Relaxed surfaces of HfO2 (Pbcn)

Miller indices refer to the conventional cell with roughly a = 4.9 Å, b = 5.7 Å, c = 5.2 Å. A slab's termination, or an adsorbate's site, needn't be the most stable one. Unless it was free, the lattice is the bulk crystal's, which may come from another functional.

A (010) slab (12 Hf and 24 O atoms), relaxed in r2SCAN with the first 16 atoms held:
36
Lattice="4.9031 0 0 0 5.2228 0 0 0 30.9954" pbc="T T F"
O 3.556 0.406 12.012
O 1.347 2.205 12.012
O 3.556 3.018 13.242
O 1.347 4.816 13.242
Hf 2.452 1.306 13.649
Hf 0 3.917 14.476
O 3.798 0.406 14.883
O 1.105 2.205 14.883
O 3.798 3.018 16.113
O 1.105 4.816 16.113
Hf 0 1.306 16.52
Hf 2.452 3.917 17.347
O 3.556 0.406 17.754
O 1.347 2.205 17.754
O 3.556 3.018 18.984
O 1.347 4.816 18.984
O 3.655 2.776 7.511
O 1.249 5.058 7.511
Hf 2.452 1.306 8.14
Hf 0 3.917 8.609
O 3.774 0.329 9.191
O 1.129 2.282 9.191
O 3.78 2.983 10.351
O 1.123 4.851 10.351
Hf 0 1.306 10.812
Hf 2.452 3.917 11.576
Hf 2.452 1.306 19.419
Hf 0 3.917 20.183
O 3.78 0.371 20.644
O 1.123 2.24 20.644
O 3.774 2.941 21.805
O 1.129 4.894 21.805
Hf 0 1.306 22.386
Hf 2.452 3.917 22.855
O 3.655 0.165 23.485
O 1.249 2.446 23.485

A (111) slab (24 Hf and 48 O atoms), relaxed in r2SCAN with the first 24 atoms held:
72
Lattice="7.1637 0 0 3.3559 6.7637 0 0 0 32.6634" pbc="T T F"
O 4.042 2.488 13.569
O 1.218 2.287 13.892
O 6.111 0.243 14.07
Hf 0.952 0.395 14.596
Hf 2.63 3.777 14.596
O 6.312 6.62 14.692
O 4.207 5.018 14.937
Hf 4.534 1.097 15.033
Hf 6.212 4.479 15.033
O 8.216 4.631 15.559
O 5.946 2.588 15.737
O 3.122 2.387 16.059
O 0.686 0.598 16.604
O 5.026 0.398 16.927
O 6.111 5.118 17.104
Hf 6.438 1.888 17.63
Hf 8.116 5.27 17.63
O 2.956 4.731 17.726
O 8.015 3.129 17.972
Hf 2.856 2.59 18.068
Hf 4.534 5.972 18.068
O 4.86 2.742 18.594
O 2.59 0.698 18.771
O 6.93 0.497 19.094
O 3.614 6.291 7.591
O 7.978 6.067 7.884
O 5.743 4.049 7.953
O 2.507 3.586 8.441
Hf 6.019 0.548 8.557
Hf 7.604 4.244 8.559
O 7.564 2.057 8.689
Hf 4.155 4.837 8.781
Hf 2.345 1.572 9.104
O 4.382 1.673 9.456
O 5.505 6.386 9.665
O 9.848 6.13 10.054
O 7.414 4.389 10.541
O 4.586 4.173 10.832
O 2.263 2.15 11.006
Hf 4.346 2.3 11.518
Hf 5.934 5.674 11.524
O 6.315 1.75 11.649
O 4.188 0.147 11.891
Hf 7.848 3.022 12.039
Hf 9.535 6.361 12.025
O 4.395 6.53 12.53
O 9.294 4.468 12.71
O 6.467 4.278 13.021
O 7.86 5.471 19.642
O 5.033 5.281 19.953
O 2.769 3.219 20.133
Hf 4.792 3.388 20.638
Hf 6.479 6.727 20.624
O 6.784 2.838 20.773
O 4.656 1.236 21.014
Hf 6.625 0.685 21.146
Hf 8.394 4.075 21.139
O 1.545 0.836 21.657
O 9.742 5.576 21.831
O 6.913 5.36 22.123
O 4.479 3.619 22.609
O 8.823 3.363 22.998
O 6.589 1.312 23.208
Hf 1.462 1.413 23.559
Hf 3.008 4.912 23.882
O 3.407 0.928 23.974
Hf 4.953 2.437 24.106
Hf 6.723 5.504 24.104
O 4.657 6.163 24.222
O 8.584 5.7 24.71
O 6.349 3.682 24.779
O 3.55 3.458 25.073
